Relaxed structures: I4/m Nb4N5(100) on P63mc InN(0001)A

3 cells of Nb4N5(100) on 8 of InN(0001)A, with [010] along [11-20]; the film is strained by +3.1% and −4.4% in the plane and +1.2% along its normal. The learned potential PET-MAD placed the film on the substrate, for up to three pairs of terminations. DFT then relaxed up to 6 Å on each side of the interface, with the rest of the substrate held and the rest of the film rigid, and the same atoms of each slab alone.

The interface (64 In, 124 N and 48 Nb atoms), relaxed in r2SCAN+rVV10:
236
Lattice="7.0808 0 0 0 12.2644 0 0 0 50.4" pbc="T T F"
N 3.545 2.076 7.206
N 1.802 5.083 7.214
N 5.282 5.09 7.21
N 0.004 8.209 7.206
N 1.742 11.222 7.21
N 5.343 11.216 7.214
In 1.969 0.907 7.827
In 5.117 0.903 7.825
In 3.544 4.084 7.789
In 7.08 4.304 7.826
In 1.576 7.035 7.825
In 5.509 7.039 7.827
In 0.004 10.216 7.789
In 3.539 10.436 7.826
N 1.759 1.03 9.983
N 5.324 1.029 9.98
N 0 4.071 9.982
N 3.54 4.085 10.01
N 1.783 7.161 9.98
N 5.299 7.162 9.983
N 0 10.217 10.01
N 3.54 10.203 9.982
In 0 2.042 10.68
In 3.541 2.064 10.663
In 1.789 5.098 10.661
In 5.292 5.098 10.661
In 0.001 8.197 10.663
In 3.541 8.174 10.68
In 1.752 11.23 10.661
In 5.33 11.23 10.661
N 0 2.044 12.829
N 3.54 2.044 12.829
N 1.77 5.11 12.829
N 5.311 5.11 12.829
N 0 8.176 12.829
N 3.54 8.176 12.829
N 1.77 11.242 12.829
N 5.311 11.242 12.829
In 1.77 1.022 13.523
In 5.311 1.022 13.523
In 0 4.088 13.523
In 3.54 4.088 13.523
In 1.77 7.154 13.523
In 5.311 7.154 13.523
In 0 10.22 13.523
In 3.54 10.22 13.523
N 1.77 1.022 15.691
N 5.311 1.022 15.691
N 0 4.088 15.691
N 3.54 4.088 15.691
N 1.77 7.154 15.691
N 5.311 7.154 15.691
N 0 10.22 15.691
N 3.54 10.22 15.691
In 0 2.044 16.385
In 3.54 2.044 16.385
In 1.77 5.11 16.385
In 5.311 5.11 16.385
In 0 8.176 16.385
In 3.54 8.176 16.385
In 1.77 11.242 16.385
In 5.311 11.242 16.385
N 0 2.044 18.552
N 3.54 2.044 18.552
N 1.77 5.11 18.552
N 5.311 5.11 18.552
N 0 8.176 18.552
N 3.54 8.176 18.552
N 1.77 11.242 18.552
N 5.311 11.242 18.552
In 1.77 1.022 19.246
In 5.311 1.022 19.246
In 0 4.088 19.246
In 3.54 4.088 19.246
In 1.77 7.154 19.246
In 5.311 7.154 19.246
In 0 10.22 19.246
In 3.54 10.22 19.246
N 1.77 1.022 21.414
N 5.311 1.022 21.414
N 0 4.088 21.414
N 3.54 4.088 21.414
N 1.77 7.154 21.414
N 5.311 7.154 21.414
N 0 10.22 21.414
N 3.54 10.22 21.414
In 0 2.044 22.108
In 3.54 2.044 22.108
In 1.77 5.11 22.108
In 5.311 5.11 22.108
In 0 8.176 22.108
In 3.54 8.176 22.108
In 1.77 11.242 22.108
In 5.311 11.242 22.108
N 7.072 2.024 24.284
N 3.516 2.067 24.285
N 1.77 5.12 24.293
N 5.353 5.086 24.27
N 0.032 8.201 24.287
N 3.537 8.154 24.309
N 1.809 11.236 24.273
N 5.299 11.214 24.265
In 5.281 0.996 24.889
In 3.56 4.124 24.948
In 5.348 7.138 24.898
In 1.762 1 24.964
In 0.028 4.06 24.984
In 1.759 7.147 24.991
In 3.548 10.204 25.014
In 0.02 10.263 24.956
N 5.222 0.963 27.05
N 5.418 7.098 27.041
N 1.762 1.005 27.143
N 3.609 4.172 27.126
N 0.045 10.334 27.099
N 0.098 4.004 27.174
N 3.566 10.135 27.21
N 1.738 7.142 27.259
In 3.512 2.115 27.608
In 3.63 8.036 27.669
In 7.016 1.938 27.761
In 7.05 8.291 27.754
In 1.811 5.081 27.908
In 5.323 11.217 27.884
In 5.497 5.111 27.955
In 1.791 11.243 28.096
N 6.268 9.135 29.617
N 6.366 1.133 29.67
N 4.194 7.177 30.128
N 4.414 11.288 30.093
N 4.272 3.124 30.188
N 2.056 5.127 30.233
Nb 4.41 1.055 30.418
Nb 4.223 5.144 30.416
Nb 4.337 9.252 30.422
N 2.266 1.128 30.648
N 2.215 9.16 30.617
Nb 2.39 11.275 31.017
Nb 0.303 1.058 31.237
Nb 2.355 3.139 31.197
Nb 2.328 7.149 31.183
Nb 0.236 9.231 31.169
Nb 0.357 5.149 31.564
N 0.155 3.079 31.672
N 0.137 7.219 31.659
N 0.241 11.262 31.703
N 5.321 5.146 32.23
N 5.262 9.229 32.249
N 5.268 1.057 32.265
Nb 5.01 3.114 32.314
Nb 4.988 7.173 32.285
Nb 4.954 11.276 32.299
N 3.018 3.077 33.048
N 3.004 7.226 33.036
N 3.007 11.276 33.011
N 0.739 1.034 33.656
Nb 1.005 3.081 33.722
N 0.747 5.143 33.668
Nb 1 7.21 33.713
N 0.737 9.248 33.657
Nb 1.093 11.267 33.697
N 5.92 3.1 34.34
N 5.9 7.188 34.309
N 5.89 11.272 34.324
Nb 5.806 1.043 34.521
Nb 5.81 5.143 34.51
Nb 5.808 9.243 34.522
Nb 3.789 3.097 34.949
Nb 3.774 7.193 34.933
Nb 3.793 11.276 34.976
N 3.657 1.056 35.14
N 3.663 5.146 35.145
N 3.659 9.232 35.142
Nb 1.434 1.052 35.751
N 1.717 3.098 35.796
Nb 1.434 5.14 35.751
N 1.717 7.186 35.796
Nb 1.434 9.228 35.751
N 1.717 11.274 35.796
N 6.565 1.053 36.459
N 6.565 5.142 36.459
N 6.565 9.23 36.459
N 4.331 3.103 37.119
N 4.331 7.191 37.119
N 4.331 11.279 37.119
Nb 4.607 1.06 37.162
Nb 4.607 5.149 37.162
Nb 4.607 9.237 37.162
N 2.341 1.062 37.761
N 2.341 5.151 37.761
N 2.341 9.239 37.761
Nb 2.294 3.101 37.99
Nb 2.294 7.189 37.99
Nb 2.294 11.277 37.99
Nb 0.213 1.059 38.443
Nb 0.213 5.147 38.443
Nb 0.213 9.235 38.443
N 0.159 3.102 38.523
N 0.159 7.19 38.523
N 0.159 11.278 38.523
Nb 5.113 3.102 39.156
Nb 5.113 7.19 39.156
Nb 5.113 11.278 39.156
N 5.246 1.059 39.255
N 5.246 5.147 39.255
N 5.246 9.236 39.255
N 3.084 3.095 39.913
N 3.084 7.183 39.913
N 3.084 11.271 39.913
Nb 1.075 3.101 40.555
Nb 1.075 7.189 40.555
Nb 1.075 11.277 40.555
N 0.826 1.056 40.666
N 0.826 5.145 40.666
N 0.826 9.233 40.666
N 5.897 3.105 41.221
N 5.897 7.193 41.221
N 5.897 11.281 41.221
Nb 3.775 3.101 41.727
Nb 3.775 7.189 41.727
Nb 3.775 11.277 41.727
Nb 5.907 1.063 41.752
Nb 5.907 5.151 41.752
Nb 5.907 9.239 41.752
N 3.863 1.058 42.266
N 3.863 5.146 42.266
N 3.863 9.235 42.266
Nb 1.656 1.058 42.511
Nb 1.656 5.146 42.511
Nb 1.656 9.235 42.511
N 1.863 3.102 42.611
N 1.863 7.19 42.611
N 1.863 11.278 42.611
N 6.93 1.061 43.266
N 6.93 5.149 43.266
N 6.93 9.237 43.266

The strained slab of I4/m Nb4N5(100) alone (60 N and 48 Nb atoms), relaxed in r2SCAN+rVV10:
108
Lattice="7.0808 0 0 0 12.2644 0 0 0 26.88" pbc="T T F"
N 4.39 3.07 6.899
N 4.39 7.158 6.899
N 4.39 11.246 6.899
Nb 4.34 1.025 7.187
Nb 4.34 5.114 7.187
Nb 4.339 9.202 7.187
N 2.303 1.026 7.369
N 2.303 5.114 7.369
N 2.303 9.202 7.369
Nb 2.413 3.07 7.874
Nb 2.413 7.158 7.874
Nb 2.413 11.246 7.874
N 0.258 3.07 8.145
N 0.258 7.158 8.145
N 0.257 11.246 8.145
Nb 0.358 1.026 8.366
Nb 0.358 5.114 8.366
Nb 0.359 9.202 8.366
Nb 5.324 3.07 8.879
Nb 5.323 7.157 8.879
Nb 5.322 11.246 8.88
N 5.229 1.026 9.043
N 5.229 5.114 9.043
N 5.229 9.202 9.043
N 3.147 3.07 9.698
N 3.147 7.158 9.698
N 3.147 11.246 9.698
N 0.778 1.025 10.393
Nb 1.124 3.069 10.353
N 0.778 5.113 10.393
Nb 1.123 7.157 10.353
N 0.778 9.201 10.393
Nb 1.123 11.245 10.354
N 5.97 3.07 11
N 5.971 7.158 11
N 5.971 11.246 11
Nb 5.83 1.026 11.23
Nb 5.83 5.114 11.23
Nb 5.83 9.202 11.23
Nb 3.816 3.071 11.609
Nb 3.816 7.159 11.609
Nb 3.816 11.247 11.609
N 3.713 1.027 11.84
N 3.712 5.115 11.84
N 3.713 9.203 11.84
Nb 1.483 1.023 12.446
Nb 1.483 5.111 12.446
Nb 1.483 9.199 12.446
N 1.766 3.069 12.491
N 1.766 7.157 12.491
N 1.766 11.245 12.491
N 6.614 1.024 13.154
N 6.614 5.113 13.154
N 6.614 9.201 13.154
N 4.38 3.074 13.814
N 4.38 7.162 13.814
N 4.38 11.25 13.814
Nb 4.657 1.031 13.857
Nb 4.657 5.12 13.857
Nb 4.657 9.208 13.857
N 2.39 1.034 14.456
N 2.39 5.122 14.456
N 2.39 9.21 14.456
Nb 2.343 3.072 14.685
Nb 2.343 7.16 14.685
Nb 2.343 11.248 14.685
Nb 0.262 1.03 15.138
Nb 0.262 5.118 15.138
Nb 0.262 9.206 15.138
N 0.208 3.073 15.218
N 0.208 7.161 15.218
N 0.208 11.249 15.218
Nb 5.163 3.073 15.851
Nb 5.163 7.161 15.851
Nb 5.163 11.249 15.851
N 5.295 1.03 15.95
N 5.295 5.118 15.95
N 5.295 9.207 15.95
N 3.133 3.066 16.608
N 3.133 7.154 16.608
N 3.133 11.242 16.608
Nb 1.124 3.072 17.25
Nb 1.124 7.16 17.25
Nb 1.124 11.248 17.25
N 0.875 1.028 17.36
N 0.875 5.116 17.36
N 0.875 9.204 17.36
N 5.947 3.076 17.916
N 5.947 7.164 17.916
N 5.947 11.252 17.916
Nb 5.957 1.034 18.447
Nb 3.825 3.072 18.422
Nb 5.957 5.122 18.447
Nb 3.825 7.16 18.422
Nb 5.957 9.21 18.447
Nb 3.825 11.248 18.422
N 3.913 1.029 18.96
N 3.913 5.117 18.96
N 3.913 9.206 18.96
Nb 1.705 1.029 19.206
Nb 1.705 5.117 19.206
Nb 1.705 9.206 19.206
N 1.913 3.073 19.305
N 1.913 7.161 19.305
N 1.913 11.249 19.305
N 6.979 1.032 19.961
N 6.979 5.12 19.961
N 6.979 9.208 19.961

The interface (64 In, 124 N and 48 Nb atoms), relaxed in r2SCAN+rVV10:
236
Lattice="7.0808 0 0 0 12.2644 0 0 0 51.2" pbc="T T F"
In 5.3 1.017 6.73
In 1.76 7.149 6.73
N 5.31 1.019 8.921
N 1.769 7.151 8.921
N 1.77 1.018 9.136
N 3.542 4.084 9.136
N 7.08 4.084 9.13
N 5.31 7.15 9.136
N 0.002 10.217 9.136
N 3.539 10.216 9.13
In 5.311 5.106 9.543
In 1.771 11.238 9.543
In 0.01 2.048 9.598
In 3.529 2.047 9.602
In 1.77 5.094 9.6
In 3.55 8.18 9.598
In 7.07 8.179 9.602
In 5.311 11.226 9.6
N 3.55 2.038 11.801
N 7.071 2.038 11.799
N 1.77 5.12 11.8
N 5.31 5.11 11.785
N 0.009 8.171 11.801
N 3.531 8.17 11.799
N 1.77 11.242 11.785
N 5.311 11.252 11.8
In 1.77 1.017 12.418
In 5.311 1.021 12.45
In 3.545 4.089 12.419
In 7.077 4.089 12.419
In 5.311 7.149 12.418
In 1.771 7.153 12.45
In 0.004 10.221 12.419
In 3.537 10.221 12.419
N 1.77 1.022 14.607
N 5.311 1.022 14.607
N 0 4.088 14.607
N 3.54 4.088 14.607
N 1.77 7.154 14.607
N 5.311 7.154 14.607
N 0 10.22 14.607
N 3.54 10.22 14.607
In 0 2.044 15.301
In 3.54 2.044 15.301
In 1.77 5.11 15.301
In 5.311 5.11 15.301
In 0 8.176 15.301
In 3.54 8.176 15.301
In 1.77 11.242 15.301
In 5.311 11.242 15.301
N 0 2.044 17.469
N 3.54 2.044 17.469
N 1.77 5.11 17.469
N 5.311 5.11 17.469
N 0 8.176 17.469
N 3.54 8.176 17.469
N 1.77 11.242 17.469
N 5.311 11.242 17.469
In 1.77 1.022 18.163
In 5.311 1.022 18.163
In 0 4.088 18.163
In 3.54 4.088 18.163
In 1.77 7.154 18.163
In 5.311 7.154 18.163
In 0 10.22 18.163
In 3.54 10.22 18.163
N 1.77 1.022 20.33
N 5.311 1.022 20.33
N 0 4.088 20.33
N 3.54 4.088 20.33
N 1.77 7.154 20.33
N 5.311 7.154 20.33
N 0 10.22 20.33
N 3.54 10.22 20.33
In 0 2.044 21.024
In 3.54 2.044 21.024
In 1.77 5.11 21.024
In 5.311 5.11 21.024
In 0 8.176 21.024
In 3.54 8.176 21.024
In 1.77 11.242 21.024
In 5.311 11.242 21.024
N 0 2.044 23.192
N 3.54 2.044 23.192
N 1.77 5.11 23.192
N 5.311 5.11 23.192
N 0 8.176 23.192
N 3.54 8.176 23.192
N 1.77 11.242 23.192
N 5.311 11.242 23.192
In 1.77 1.022 23.886
In 5.311 1.022 23.886
In 0 4.088 23.886
In 3.54 4.088 23.886
In 1.77 7.154 23.886
In 5.311 7.154 23.886
In 0 10.22 23.886
In 3.54 10.22 23.886
N 5.31 0.968 26
N 3.546 4.111 26.043
N 1.809 7.167 26.041
N 1.795 1.012 26.09
N 7.048 4.124 26.062
N 5.279 7.192 26.121
N 0.021 10.209 26.135
N 3.522 10.176 26.121
In 7.04 2.039 26.616
In 3.611 2.064 26.667
In 1.775 5.122 26.661
In 0.033 8.123 26.708
In 1.799 11.246 26.731
In 5.274 5.14 26.78
In 5.277 11.237 26.804
In 3.506 8.166 26.911
N 7.006 2.081 28.732
N 3.714 2.079 28.782
N 1.651 5.346 28.802
N 0.187 8.051 28.934
N 5.341 11.222 28.906
N 5.26 5.16 28.977
N 3.361 7.735 29.135
In 1.821 1.371 29.274
In 7.042 10.155 29.291
In 7.03 4.077 29.412
N 1.657 11.482 29.517
In 5.345 0.936 29.723
In 5.368 7.2 29.673
In 3.615 4.012 29.836
Nb 1.753 6.976 29.795
N 1.653 1.494 31.544
Nb 1.484 11.657 31.461
N 1.632 5.906 31.624
N 6.135 7.614 31.716
N 1.539 9.562 31.728
Nb 1.584 3.605 31.84
N 6.617 3.698 31.83
N 6.674 11.615 32.093
Nb 6.653 1.506 32.411
Nb 6.74 5.741 32.531
Nb 6.655 9.569 32.571
Nb 4.76 3.584 32.932
N 4.503 9.683 32.857
N 4.544 1.539 33.022
N 4.547 5.613 32.975
Nb 4.774 11.741 33.048
Nb 4.67 7.64 33.198
Nb 2.475 9.605 33.415
N 2.656 11.721 33.361
Nb 2.333 1.549 33.585
Nb 2.377 5.637 33.572
N 2.686 3.583 33.673
N 2.655 7.659 33.798
N 0.444 1.491 34.344
N 0.441 5.668 34.379
N 0.428 9.64 34.354
Nb 5.558 1.547 34.971
Nb 5.523 5.586 35.02
Nb 5.406 9.706 35.035
N 5.166 3.56 35.066
N 5.164 11.77 35.066
N 5.176 7.633 35.153
N 3.231 1.496 35.637
N 3.214 9.722 35.625
N 3.249 5.616 35.686
Nb 3.14 3.561 35.89
Nb 3.135 7.651 35.955
Nb 3.149 11.749 35.971
Nb 1.093 9.692 36.239
Nb 1.14 1.523 36.328
Nb 1.148 5.611 36.341
N 1.018 3.568 36.501
N 1.004 7.662 36.541
N 1.019 11.728 36.523
Nb 5.87 3.564 37.136
Nb 5.87 7.652 37.136
Nb 5.87 11.74 37.136
N 6.153 1.522 37.181
N 6.153 5.61 37.181
N 6.153 9.698 37.181
N 3.921 3.565 37.844
N 3.921 7.654 37.844
N 3.921 11.742 37.844
N 1.686 1.526 38.504
Nb 1.963 3.572 38.547
N 1.686 5.615 38.504
Nb 1.962 7.661 38.547
N 1.686 9.703 38.504
Nb 1.962 11.749 38.547
N 6.777 3.574 39.146
N 6.777 7.663 39.146
N 6.777 11.751 39.146
Nb 6.73 1.525 39.376
Nb 6.73 5.613 39.376
Nb 6.73 9.701 39.376
Nb 4.649 3.571 39.828
Nb 4.649 7.659 39.828
Nb 4.649 11.747 39.828
N 4.595 1.526 39.908
N 4.595 5.614 39.908
N 4.595 9.702 39.908
Nb 2.469 1.526 40.541
Nb 2.469 5.614 40.541
Nb 2.469 9.702 40.541
N 2.601 3.571 40.64
N 2.601 7.659 40.64
N 2.601 11.748 40.64
N 0.439 1.519 41.298
N 0.439 5.607 41.298
N 0.439 9.695 41.298
Nb 5.511 1.525 41.94
Nb 5.511 5.613 41.94
Nb 5.511 9.701 41.94
N 5.262 3.569 42.051
N 5.262 7.657 42.051
N 5.262 11.745 42.051
N 3.253 1.529 42.606
N 3.253 5.617 42.606
N 3.253 9.705 42.606
Nb 1.131 1.525 43.113
Nb 3.263 3.575 43.137
Nb 1.131 5.613 43.113
Nb 3.263 7.663 43.137
Nb 1.131 9.701 43.113
Nb 3.263 11.751 43.137
N 1.218 3.57 43.651
N 1.218 7.659 43.651
N 1.218 11.747 43.651
Nb 6.092 3.57 43.897
Nb 6.092 7.658 43.897
Nb 6.092 11.747 43.897
N 6.3 1.526 43.996
N 6.3 5.614 43.996
N 6.3 9.702 43.996
N 4.285 3.573 44.651
N 4.285 7.661 44.651
N 4.285 11.749 44.651

The interface (64 In, 124 N and 48 Nb atoms), relaxed in r2SCAN+rVV10:
236
Lattice="7.0808 0 0 0 12.2644 0 0 0 50.4" pbc="T T F"
N 3.545 2.076 7.015
N 1.802 5.083 7.022
N 5.282 5.09 7.019
N 0.004 8.209 7.015
N 1.742 11.222 7.019
N 5.343 11.216 7.022
In 1.969 0.907 7.635
In 5.117 0.903 7.633
In 3.544 4.084 7.598
In 7.08 4.304 7.634
In 1.576 7.035 7.633
In 5.509 7.039 7.635
In 0.004 10.216 7.598
In 3.539 10.436 7.634
N 1.759 1.03 9.792
N 5.324 1.029 9.789
N 0 4.071 9.791
N 3.54 4.085 9.819
N 1.783 7.161 9.789
N 5.299 7.162 9.792
N 0 10.217 9.819
N 3.54 10.203 9.791
In 0 2.042 10.489
In 3.541 2.064 10.472
In 1.789 5.098 10.47
In 5.292 5.098 10.47
In 0.001 8.197 10.472
In 3.541 8.174 10.489
In 1.752 11.23 10.47
In 5.33 11.23 10.47
N 0 2.044 12.638
N 3.54 2.044 12.638
N 1.77 5.11 12.638
N 5.311 5.11 12.638
N 0 8.176 12.638
N 3.54 8.176 12.638
N 1.77 11.242 12.638
N 5.311 11.242 12.638
In 1.77 1.022 13.332
In 5.311 1.022 13.332
In 0 4.088 13.332
In 3.54 4.088 13.332
In 1.77 7.154 13.332
In 5.311 7.154 13.332
In 0 10.22 13.332
In 3.54 10.22 13.332
N 1.77 1.022 15.499
N 5.311 1.022 15.499
N 0 4.088 15.499
N 3.54 4.088 15.499
N 1.77 7.154 15.499
N 5.311 7.154 15.499
N 0 10.22 15.499
N 3.54 10.22 15.499
In 0 2.044 16.194
In 3.54 2.044 16.194
In 1.77 5.11 16.194
In 5.311 5.11 16.194
In 0 8.176 16.194
In 3.54 8.176 16.194
In 1.77 11.242 16.194
In 5.311 11.242 16.194
N 0 2.044 18.361
N 3.54 2.044 18.361
N 1.77 5.11 18.361
N 5.311 5.11 18.361
N 0 8.176 18.361
N 3.54 8.176 18.361
N 1.77 11.242 18.361
N 5.311 11.242 18.361
In 1.77 1.022 19.055
In 5.311 1.022 19.055
In 0 4.088 19.055
In 3.54 4.088 19.055
In 1.77 7.154 19.055
In 5.311 7.154 19.055
In 0 10.22 19.055
In 3.54 10.22 19.055
N 1.77 1.022 21.223
N 5.311 1.022 21.223
N 0 4.088 21.223
N 3.54 4.088 21.223
N 1.77 7.154 21.223
N 5.311 7.154 21.223
N 0 10.22 21.223
N 3.54 10.22 21.223
In 0 2.044 21.917
In 3.54 2.044 21.917
In 1.77 5.11 21.917
In 5.311 5.11 21.917
In 0 8.176 21.917
In 3.54 8.176 21.917
In 1.77 11.242 21.917
In 5.311 11.242 21.917
N 7.045 8.185 24.031
N 3.578 2.031 24.057
N 7.059 2.054 24.118
N 1.747 5.065 24.108
N 5.334 5.089 24.114
N 3.511 8.186 24.09
N 5.276 11.25 24.13
N 1.783 11.255 24.094
In 1.793 1.063 24.745
In 1.713 7.145 24.677
In 5.302 7.159 24.717
In 0.003 10.214 24.705
In 3.547 4.05 24.758
In 3.515 10.21 24.804
In 5.301 1.033 24.857
In 7.075 4.064 24.876
N 1.611 7.156 26.791
N 0.046 10.182 26.836
N 1.869 1.111 26.856
N 3.551 4.013 26.906
N 5.289 7.196 26.856
N 5.305 0.995 27.075
N 3.504 10.155 27.145
N 7.066 4.061 27.291
In 5.195 5.203 27.548
In 3.425 8.007 27.511
In 5.379 11.157 27.472
In 1.728 11.333 27.548
In 1.846 5.157 27.558
In 7.059 8.19 27.749
In 0.077 1.891 27.783
In 3.513 2.059 27.969
N 3.233 6.208 28.946
N 0.695 12.24 29.168
N 6.191 2.209 30.233
Nb 6.393 0.107 30.303
N 6.158 6.208 30.264
N 6.031 10.289 30.326
Nb 6.055 4.166 30.489
Nb 6.085 8.283 30.467
Nb 3.721 6.23 30.7
N 4.149 0.091 30.857
Nb 3.792 2.047 31.006
N 4.22 4.205 31.008
N 4.197 8.251 30.951
Nb 3.874 10.384 31.134
N 1.912 2.157 31.543
N 1.92 10.285 31.575
N 1.971 6.225 31.747
Nb 0.141 6.23 32.201
N 6.815 0.091 32.344
Nb 0.152 2.122 32.278
N 6.782 4.184 32.349
Nb 0.144 10.327 32.264
N 6.806 8.274 32.37
N 4.834 2.152 32.968
N 4.762 6.224 32.983
N 4.839 10.302 33.001
Nb 4.646 0.113 33.057
Nb 4.701 4.152 33.18
Nb 4.7 8.264 33.212
Nb 2.685 2.129 33.562
Nb 2.687 10.321 33.581
Nb 2.814 6.227 33.773
N 2.607 0.096 33.85
N 2.611 4.174 33.854
N 2.601 8.274 33.852
N 0.65 2.138 34.444
Nb 0.346 4.173 34.445
N 0.644 6.218 34.368
Nb 0.366 8.268 34.432
N 0.639 10.321 34.423
Nb 0.314 0.103 34.464
N 5.448 0.098 35.117
N 5.464 4.176 35.151
N 5.481 8.272 35.151
Nb 3.53 0.094 35.847
N 3.254 2.136 35.804
Nb 3.53 4.182 35.847
N 3.254 6.225 35.804
Nb 3.53 8.271 35.847
N 3.254 10.313 35.804
N 1.264 0.096 36.446
N 1.264 4.184 36.446
N 1.264 8.273 36.446
Nb 1.217 2.135 36.676
Nb 1.217 6.223 36.676
Nb 1.217 10.311 36.676
Nb 6.218 0.094 37.086
Nb 6.218 4.182 37.086
Nb 6.218 8.27 37.086
N 6.169 2.129 37.315
N 6.169 6.217 37.315
N 6.169 10.305 37.315
Nb 3.897 2.13 37.909
Nb 3.897 6.218 37.909
Nb 3.897 10.306 37.909
N 4.181 0.088 37.954
N 4.181 4.176 37.954
N 4.181 8.264 37.954
N 1.967 2.128 38.609
N 1.967 6.216 38.609
N 1.967 10.304 38.609
Nb 0.029 2.13 39.307
Nb 0.029 6.218 39.307
Nb 0.029 10.306 39.307
N 6.812 0.087 39.352
N 6.812 4.175 39.352
N 6.812 8.263 39.352
N 4.818 2.129 39.882
N 4.818 6.217 39.882
N 4.818 10.305 39.882
Nb 4.735 0.087 40.075
Nb 4.735 4.175 40.075
Nb 4.735 8.263 40.075
Nb 2.72 2.132 40.595
Nb 2.72 6.22 40.595
Nb 2.72 10.308 40.595
N 2.605 0.088 40.717
N 2.605 4.176 40.717
N 2.605 8.264 40.717
N 0.614 2.129 41.387
N 0.614 6.217 41.387
N 0.614 10.305 41.387
Nb 0.15 0.085 41.543
Nb 0.15 4.173 41.543
Nb 0.15 8.261 41.543
N 5.437 0.084 42.137
N 5.437 4.172 42.137
N 5.437 8.26 42.137
Nb 3.456 0.085 42.573
Nb 3.456 4.173 42.573
Nb 3.456 8.261 42.573
N 3.304 2.129 42.823
N 3.304 6.217 42.823
N 3.304 10.305 42.823
Nb 1.363 2.134 43.232
Nb 1.363 6.222 43.232
Nb 1.363 10.31 43.232
N 1.26 0.087 43.462
N 1.26 4.175 43.462
N 1.26 8.263 43.462

The strained slab of I4/m Nb4N5(100) alone (60 N and 48 Nb atoms), relaxed in r2SCAN+rVV10:
108
Lattice="7.0808 0 0 0 12.2644 0 0 0 26.88" pbc="T T F"
N 6.193 2.12 6.77
N 6.193 6.208 6.77
N 6.193 10.296 6.77
Nb 6.088 0.076 7.034
Nb 6.088 4.164 7.034
Nb 6.088 8.252 7.034
N 4.171 0.076 7.354
N 4.17 4.163 7.353
N 4.17 8.252 7.353
Nb 3.871 2.12 7.694
Nb 3.872 6.208 7.694
Nb 3.871 10.296 7.694
N 1.937 2.12 8.114
N 1.937 6.208 8.114
N 1.937 10.296 8.114
Nb 0.159 2.12 8.804
Nb 0.159 6.208 8.803
Nb 0.159 10.296 8.804
N 6.774 0.076 8.933
N 6.774 4.164 8.933
N 6.774 8.252 8.933
Nb 4.658 0.075 9.636
N 4.818 2.12 9.587
Nb 4.658 4.164 9.635
N 4.818 6.208 9.587
Nb 4.658 8.252 9.635
N 4.818 10.296 9.587
Nb 2.672 2.12 10.133
Nb 2.672 6.208 10.133
Nb 2.672 10.296 10.133
N 2.601 0.076 10.424
N 2.601 4.164 10.424
N 2.601 8.252 10.424
Nb 0.271 0.076 11.035
N 0.62 2.12 10.984
Nb 0.271 4.164 11.035
N 0.62 6.208 10.984
Nb 0.271 8.252 11.035
N 0.62 10.296 10.984
N 5.412 0.075 11.681
N 5.412 4.163 11.681
N 5.412 8.251 11.681
Nb 3.504 0.077 12.406
N 3.228 2.119 12.363
Nb 3.504 4.165 12.406
N 3.228 6.207 12.363
Nb 3.504 8.253 12.406
N 3.228 10.296 12.363
N 1.238 0.079 13.005
N 1.238 4.167 13.005
N 1.238 8.255 13.005
Nb 1.191 2.117 13.235
Nb 1.191 6.205 13.235
Nb 1.191 10.294 13.235
Nb 6.191 0.077 13.645
Nb 6.191 4.165 13.645
Nb 6.191 8.253 13.645
N 6.143 2.111 13.874
N 6.143 6.2 13.874
N 6.143 10.288 13.874
N 4.154 0.071 14.513
Nb 3.871 2.112 14.469
N 4.154 4.159 14.513
Nb 3.871 6.2 14.469
N 4.154 8.247 14.513
Nb 3.871 10.289 14.469
N 1.941 2.11 15.168
N 1.941 6.199 15.168
N 1.941 10.287 15.168
N 6.786 0.069 15.912
Nb 0.003 2.112 15.866
N 6.786 4.157 15.912
Nb 0.003 6.201 15.866
N 6.786 8.245 15.912
Nb 0.003 10.289 15.866
N 4.791 2.112 16.441
N 4.791 6.2 16.441
N 4.791 10.288 16.441
Nb 4.708 0.069 16.634
Nb 4.708 4.157 16.634
Nb 4.708 8.246 16.634
Nb 2.694 2.115 17.154
Nb 2.694 6.203 17.154
Nb 2.694 10.291 17.154
N 2.579 0.07 17.276
N 2.579 4.159 17.276
N 2.579 8.247 17.276
N 0.587 2.112 17.947
N 0.587 6.2 17.947
N 0.587 10.288 17.947
Nb 0.123 0.068 18.102
Nb 0.123 4.156 18.102
Nb 0.123 8.244 18.102
N 5.41 0.067 18.696
N 5.41 4.155 18.696
N 5.41 8.243 18.696
Nb 3.43 0.068 19.132
Nb 3.43 4.156 19.132
Nb 3.43 8.244 19.132
N 3.277 2.112 19.383
N 3.277 6.2 19.383
N 3.277 10.288 19.383
Nb 1.336 2.117 19.791
Nb 1.336 6.205 19.791
Nb 1.336 10.293 19.791
N 1.233 0.069 20.021
N 1.233 4.158 20.021
N 1.233 8.246 20.021
